Relaxed structures: Ge/Si0.5Ge0.5 on Si0.09375Ge0.90625(001)

Each layer is strained to the substrate's lattice, and an alloy is one quasirandom cell.

Bulk Si0.5Ge0.5, strained in its (001) plane (Si0.5Ge0.5), relaxed in r2SCAN+rVV10:
{"group": "P2", "cell": {"a": 7.962, "b": 10.924, "c": 7.962, "beta": 90.0}, "sites": [["Ge", "1a", 0, 0.4371, 0], ["Ge", "1a", 0, 0.9322, 0], ["Ge", "1c", 0.5, 0.4426, 0], ["Ge", "1c", 0.5, 0.9375, 0], ["Ge", "2e", 0.0039, 0.5645, 0.7462], ["Ge", "2e", 0.0039, 0.0603, 0.2538], ["Ge", "2e", 0.2519, 0.3152, 0.4961], ["Ge", "2e", 0.2522, 0.3098, 0.0038], ["Ge", "2e", 0.2537, 0.69, 0.2518], ["Ge", "2e", 0.2537, 0.185, 0.7479], ["Si", "1b", 0, 0.4376, 0.5], ["Si", "1b", 0, 0.9328, 0.5], ["Si", "1d", 0.5, 0.4425, 0.5], ["Si", "1d", 0.5, 0.9375, 0.5], ["Si", "2e", 0.2517, 0.8149, 0.5036], ["Si", "2e", 0.252, 0.8101, 0.9965], ["Si", "2e", 0.2538, 0.69, 0.7482], ["Si", "2e", 0.2539, 0.185, 0.2521], ["Si", "2e", 0.4965, 0.0605, 0.2538], ["Si", "2e", 0.4965, 0.5648, 0.7462]]}

A superlattice of the two layers (70 Ge and 26 Si atoms), relaxed in r2SCAN:
96
Lattice="7.962 0 0 0 7.962 0 0 0 33.3864" pbc="T T T"
Ge 0 0 0.703
Ge 3.981 0 0.659
Ge 0 3.981 0.714
Ge 3.981 3.981 0.67
Ge 2.001 0.006 2.105
Ge 2.001 3.974 2.113
Ge 5.961 3.988 2.113
Ge 5.961 7.956 2.105
Ge 1.997 1.989 3.535
Ge 5.965 1.989 3.523
Ge 1.997 5.973 3.523
Ge 5.965 5.973 3.534
Ge 7.959 1.99 4.943
Ge 0.003 5.972 4.943
Ge 3.984 1.99 4.955
Ge 3.978 5.972 4.955
Ge 0 0 6.367
Ge 3.981 0 6.374
Ge 0 3.981 6.366
Ge 3.981 3.981 6.374
Ge 1.989 0.001 7.79
Ge 5.973 -0.001 7.79
Ge 1.989 3.981 7.792
Ge 5.973 3.982 7.792
Ge 1.99 1.989 9.211
Ge 5.972 1.989 9.211
Ge 1.99 5.973 9.211
Ge 5.972 5.973 9.211
Ge 0.001 1.988 10.632
Ge 3.981 1.988 10.632
Ge -0.001 5.974 10.632
Ge 3.982 5.974 10.632
Ge 0 3.981 12.045
Ge 3.981 3.981 12.049
Ge 0 0 12.057
Ge 3.981 0 12.06
Ge 5.974 0.003 13.481
Ge 1.988 3.983 13.465
Ge 5.974 3.979 13.465
Ge 1.988 7.959 13.481
Ge 1.987 1.998 14.887
Ge 5.975 1.998 14.898
Ge 1.987 5.964 14.898
Ge 5.975 5.964 14.887
Ge 0.006 2.016 16.321
Ge 3.975 2.016 16.307
Ge 3.987 5.946 16.307
Ge 7.956 5.946 16.321
Ge 0 0 17.727
Ge 3.981 0 17.708
Si 0 3.981 17.71
Si 3.981 3.981 17.692
Si 1.998 4.004 19.014
Si 5.964 3.958 19.014
Si 5.963 0.023 19.076
Si 1.999 7.939 19.076
Ge 2.016 2.007 20.389
Si 5.946 2.007 20.379
Si 2.016 5.955 20.379
Ge 5.946 5.955 20.389
Si 4.012 2.022 21.747
Si 3.95 5.94 21.747
Ge 7.929 2.023 21.761
Ge 0.033 5.939 21.761
Ge 3.981 0 23.085
Si 0 3.981 23.146
Si 3.981 3.981 23.084
Ge 0 0 23.151
Ge 2.01 0.031 24.541
Ge 2.007 3.949 24.479
Ge 5.955 4.013 24.479
Ge 5.952 7.931 24.541
Si 2.023 2.01 25.904
Ge 5.941 2.01 25.904
Ge 2.021 5.952 25.904
Si 5.939 5.952 25.904
Ge 0.032 2.024 27.269
Si 3.952 2.024 27.265
Si 4.01 5.938 27.265
Ge 7.93 5.938 27.269
Ge 3.981 0 28.602
Si 3.981 3.981 28.612
Ge 0 0 28.664
Si 0 3.981 28.67
Si 5.952 0.03 29.994
Si 5.955 3.95 29.957
Si 2.007 4.012 29.957
Si 2.01 7.932 29.994
Ge 2.024 1.998 31.309
Si 5.937 1.998 31.319
Si 2.025 5.965 31.319
Ge 5.938 5.964 31.309
Si 4.004 1.996 32.687
Ge 7.936 1.996 32.677
Ge 0.026 5.966 32.677
Si 3.958 5.966 32.687
